Relaxed structures: In0.75Ga0.25As/Al0.8125Ga0.1875Sb on GaSb(110)

Each layer is strained to the substrate's lattice, and an alloy is one quasirandom cell.

A superlattice of the two layers (Al26As32Ga14In24Sb32), relaxed in r2SCAN:
128
Lattice="8.6394 0 0 0 12.218 0 0 0 34.1793" pbc="T T T"
As 6.471 4.45 0.987
As 2.163 4.471 0.984
In 4.324 5.986 1.047
As 2.16 10.581 1.034
As 6.476 10.578 1.004
In 8.634 12.123 1.047
In 8.63 5.989 1.083
In 4.322 12.12 1.1
In 6.457 9.022 3.15
As 0.002 1.461 3.174
In 2.176 2.97 3.161
In 6.458 2.974 3.191
As 4.319 7.459 3.234
In 2.18 9.02 3.187
As 4.31 1.378 3.3
As 8.637 7.498 3.259
As 2.161 4.674 5.203
As 6.48 4.71 5.23
As 6.381 10.687 5.2
Ga 0.023 6.064 5.266
Ga 4.299 6.055 5.261
As 2.262 10.601 5.32
In 0.02 12.076 5.256
Ga 4.307 12.091 5.277
As 4.322 1.382 7.237
In 2.18 2.969 7.235
In 6.463 2.975 7.242
As 0.103 7.585 7.234
As 4.228 7.556 7.244
In 6.468 9.028 7.247
As 0.002 1.468 7.319
Ga 2.188 9.037 7.261
As 2.164 10.469 9.307
As 2.173 4.463 9.396
As 6.475 4.494 9.388
In 0.023 6.015 9.4
In 4.306 6.007 9.402
As 6.487 10.552 9.397
In 0.024 12.074 9.409
In 4.307 12.066 9.411
As 0.011 1.436 11.537
In 2.179 2.957 11.549
In 6.465 2.968 11.548
In 2.182 9.018 11.528
In 6.464 9.023 11.541
As 4.311 1.354 11.618
As 0.003 7.495 11.609
As 4.323 7.464 11.605
As 2.163 4.666 13.576
As 6.484 4.69 13.588
Ga 0.023 6.048 13.615
Ga 4.306 6.034 13.623
As 2.263 10.605 13.648
As 6.384 10.688 13.579
In 0.02 12.077 13.644
Ga 4.312 12.089 13.62
As 4.322 1.393 15.589
In 2.183 2.986 15.619
In 6.461 2.989 15.617
As 0.102 7.589 15.584
As 4.229 7.55 15.612
Ga 2.19 9.037 15.579
In 6.464 9.032 15.621
As 0.003 1.482 15.713
Al 0.024 0.077 17.714
Al 4.302 0.067 17.666
Al 4.297 6.244 17.707
Al 0.028 6.25 17.671
Sb 2.163 10.685 17.703
Sb 6.478 4.73 17.819
Sb 6.483 10.778 17.825
Sb 2.166 4.685 17.85
Sb 0.004 1.601 19.918
Sb 4.314 1.589 19.889
Sb 0 7.725 19.912
Sb 4.319 7.727 19.935
Al 2.163 3.143 20
Al 6.475 3.149 19.96
Al 2.161 9.268 19.96
Al 6.478 9.267 19.999
Ga 4.323 0.107 22.101
Al 8.632 0.115 22.125
Ga 4.323 6.199 22.108
Al 8.633 6.203 22.104
Sb 2.162 10.8 22.137
Sb 2.165 4.675 22.165
Sb 6.471 4.655 22.154
Sb 6.474 10.791 22.168
Sb 4.319 1.611 24.294
Sb 8.628 1.63 24.31
Al 2.161 3.158 24.342
Ga 6.464 3.151 24.332
Sb 4.317 7.713 24.291
Sb 8.636 7.724 24.294
Al 2.163 9.262 24.315
Al 6.472 9.26 24.338
Al 4.318 0.095 26.49
Al 8.635 0.099 26.487
Sb 2.159 4.669 26.528
Sb 6.473 4.662 26.512
Al 4.318 6.206 26.487
Al 8.635 6.207 26.487
Sb 2.158 10.771 26.514
Sb 6.475 10.772 26.526
Sb 4.315 1.606 28.686
Sb 8.637 1.621 28.669
Al 2.162 3.156 28.719
Al 6.471 3.154 28.714
Sb 4.318 7.716 28.683
Sb 8.634 7.723 28.681
Al 2.16 9.262 28.719
Al 6.472 9.262 28.72
Al 8.636 0.101 30.842
Ga 4.318 0.095 30.863
Sb 2.164 4.677 30.907
Sb 6.47 4.672 30.912
Ga 4.318 6.208 30.861
Al 8.637 6.214 30.871
Sb 2.162 10.779 30.918
Sb 6.472 10.781 30.907
Sb 4.316 1.609 33.033
Sb 8.632 1.629 33.004
Sb 4.317 7.732 33.023
Sb 8.637 7.737 33.047
Ga 6.466 3.14 33.089
Al 2.159 3.16 33.104
Al 2.161 9.274 33.136
Al 6.474 9.272 33.113
